Relaxed structures: In0.5625Ga0.4375As/In0.125Al0.875As on InP(001)

Each layer is strained to the substrate's lattice, and an alloy is one quasirandom cell.

A superlattice of the two layers (Al20As48Ga11In17), relaxed in r2SCAN:
96
Lattice="8.3226 0 0 0 8.3226 0 0 0 34.3384" pbc="T T T"
Ga 4.161 4.205 0.837
In 8.317 4.201 0.785
In 4.165 8.284 0.848
In 8.316 8.277 0.836
As 6.16 4.165 2.287
As 2.16 4.267 2.252
As 6.243 0.005 2.444
As 2.076 8.213 2.407
Ga 6.225 2.14 3.742
Ga 6.228 6.192 3.726
In 2.09 2.131 3.77
Ga 2.094 6.184 3.761
As 4.172 6.149 5.112
As 8.311 6.138 5.092
As 4.276 2.177 5.221
As 8.204 2.185 5.199
Ga 4.201 4.2 6.609
Ga 8.279 4.199 6.604
In 4.202 8.289 6.624
In 8.274 8.288 6.623
As 2.08 4.168 7.912
As 6.241 4.266 8.038
As 2.086 0.008 8.121
As 6.228 8.219 8.246
In 6.226 2.14 9.603
In 2.103 2.152 9.596
In 2.101 6.185 9.591
Ga 6.23 6.182 9.595
As 8.217 6.213 11.016
As 0.003 2.091 11.135
As 4.274 6.133 11.091
As 4.166 2.192 11.211
Ga 4.209 4.2 12.617
In 4.204 8.288 12.613
In 8.275 8.276 12.628
In 8.283 4.192 12.654
As 2.199 4.267 14.024
As 2.084 8.211 14.13
As 6.128 4.164 14.167
As 6.232 0.002 14.272
In 2.12 2.112 15.524
Ga 2.124 6.202 15.52
Ga 6.191 2.116 15.588
Ga 6.197 6.21 15.578
As 0.024 6.119 16.843
As 8.238 2.197 16.953
As 4.134 6.24 16.984
As 4.237 2.078 17.093
In 0.012 8.285 18.328
Al 0.005 4.195 18.369
Al 4.155 4.192 18.387
Al 4.154 8.289 18.39
As 6.245 4.286 19.711
As 2.077 4.164 19.774
As 6.159 8.205 19.781
As 2.165 8.321 19.845
Al 2.092 2.095 21.179
In 6.232 2.1 21.17
Al 2.092 6.229 21.183
Al 6.23 6.228 21.209
As 0.096 2.079 22.624
As 4.065 2.086 22.644
As 0.007 6.242 22.557
As 4.154 6.231 22.576
Al 0.017 4.173 23.947
Al 4.146 4.172 23.951
Al 0.017 8.31 23.951
Al 4.145 8.309 23.956
As 6.244 0.001 25.306
As 2.09 4.17 25.312
As 6.234 4.159 25.285
As 2.079 8.314 25.334
Al 2.093 2.093 26.671
Al 6.231 2.092 26.667
Al 2.092 6.23 26.667
Al 6.23 6.23 26.662
As 0.002 2.167 27.996
As 0.01 6.154 27.975
As 4.15 6.243 28.04
As 4.161 2.079 28.06
Al 0.019 4.172 29.424
Al 4.146 4.172 29.413
Al 4.145 8.311 29.423
In 0.026 8.311 29.469
As 6.239 4.249 30.729
As 2.089 4.159 30.826
As 2.213 0.005 30.949
As 6.121 8.235 30.852
Al 2.121 6.211 32.245
Al 6.206 6.206 32.215
Al 2.125 2.115 32.263
In 6.202 2.116 32.263
As 8.309 6.252 33.501
As 0.104 2.065 33.636
As 4.18 6.136 33.642
As 4.061 2.188 33.777
